Relaxed point defects in MgZn2O3 (P63mc)

Each is one defect in a periodic cell, named by the atoms that it adds and removes. Nearby atoms may have rearranged, and its site needn't be the most stable one. Unless it was free, the lattice is the bulk crystal's, which may come from another functional.

Zn in place of one O atom (Mg18O53Zn37, charge +3, atomic moments summing to 0.6 μB), relaxed in r2SCAN:
108
Lattice="9.7546 0 0 4.8773 8.4478 0 0 0 15.4782" pbc="T T T"
Mg 3.214 1.841 0.007
Mg 6.541 1.84 0.008
Zn 9.754 0.663 1.146
O 6.405 7.595 1.892
O 13.101 7.591 1.897
O 3.253 1.877 1.983
O 6.504 1.878 1.984
O 4.877 4.675 1.964
O 8.113 4.714 1.952
O 11.392 4.71 1.954
O 9.754 7.515 1.971
Zn 4.877 0.94 2.622
Zn 3.258 3.757 2.623
Zn 6.493 3.757 2.624
Zn 4.877 6.493 2.645
Zn 8.106 6.603 2.573
Zn 11.4 6.6 2.572
Zn 9.75 4.072 2.707
Zn 1.891 0.861 2.829
Zn 7.864 0.859 2.83
O 8.111 6.583 4.537
O 11.401 6.583 4.536
O 4.879 0.945 4.587
O 3.25 3.746 4.585
O 6.509 3.746 4.587
O 9.756 3.755 4.586
O 4.879 6.576 4.587
O 1.63 0.935 4.688
O 8.128 0.936 4.688
Zn 4.88 4.688 5.214
Zn 8.107 4.712 5.23
Zn 11.409 4.712 5.229
Zn 9.757 7.506 5.202
Zn 3.287 1.898 5.287
Zn 6.472 1.898 5.287
Zn 9.759 1.898 5.286
Zn 6.499 7.474 5.284
Zn 13.015 7.474 5.283
O 3.248 1.868 7.233
O 6.506 1.868 7.234
O 9.754 1.882 7.244
O 4.877 4.693 7.174
O 8.132 4.699 7.188
O 11.376 4.698 7.187
O 6.498 7.51 7.232
O 9.754 7.507 7.164
O 13.01 7.511 7.231
Mg 3.256 3.759 7.748
Mg 6.499 3.758 7.749
Mg 1.624 0.938 7.82
Mg 4.878 0.924 7.776
Mg 8.132 0.938 7.82
Mg 9.755 3.766 7.783
Mg 4.877 6.555 7.78
Mg 8.138 6.577 7.758
Mg 11.372 6.576 7.756
O 4.878 0.932 9.744
O 3.258 3.746 9.711
O 6.495 3.744 9.713
O 8.137 6.584 9.724
O 11.373 6.584 9.722
O 1.617 0.936 9.821
O 8.141 0.937 9.822
O 9.753 3.76 9.772
O 4.878 6.546 9.751
Zn 3.28 1.895 10.334
Zn 6.477 1.893 10.335
Zn 4.877 4.665 10.344
Zn 8.094 4.709 10.288
Zn 11.414 4.709 10.287
Zn 6.502 7.469 10.33
Zn 13.008 7.47 10.329
Zn 9.757 1.903 10.366
Zn 9.757 7.512 10.351
O 3.259 1.865 12.349
O 4.872 4.638 12.325
O 8.056 4.707 12.274
O 11.442 4.707 12.273
O 9.754 7.51 12.334
O 6.49 1.862 12.352
O 6.492 7.451 12.354
O 13.017 7.45 12.352
O 9.753 1.897 12.492
Zn 1.696 0.858 12.715
Zn 8.057 0.858 12.713
Zn 9.749 3.981 12.745
Zn 3.253 3.74 12.946
Zn 6.488 3.737 12.947
Zn 4.877 6.486 12.915
Zn 8.154 6.553 12.912
Zn 11.353 6.553 12.913
Zn 4.872 0.923 12.964
Mg 9.754 2.015 14.474
O 9.754 3.862 14.779
O 4.878 0.929 14.947
O 3.227 3.708 14.923
O 6.528 3.707 14.923
O 4.879 6.5 14.907
O 8.159 6.545 14.896
O 11.352 6.544 14.897
O 1.483 0.907 15.04
O 8.274 0.904 15.044
Mg 6.53 7.405 15.35
Mg 12.98 7.402 15.354
Mg 4.877 4.615 15.467
Mg 8.132 4.674 15.451
Mg 11.375 4.673 15.452
Mg 9.755 7.494 15.468
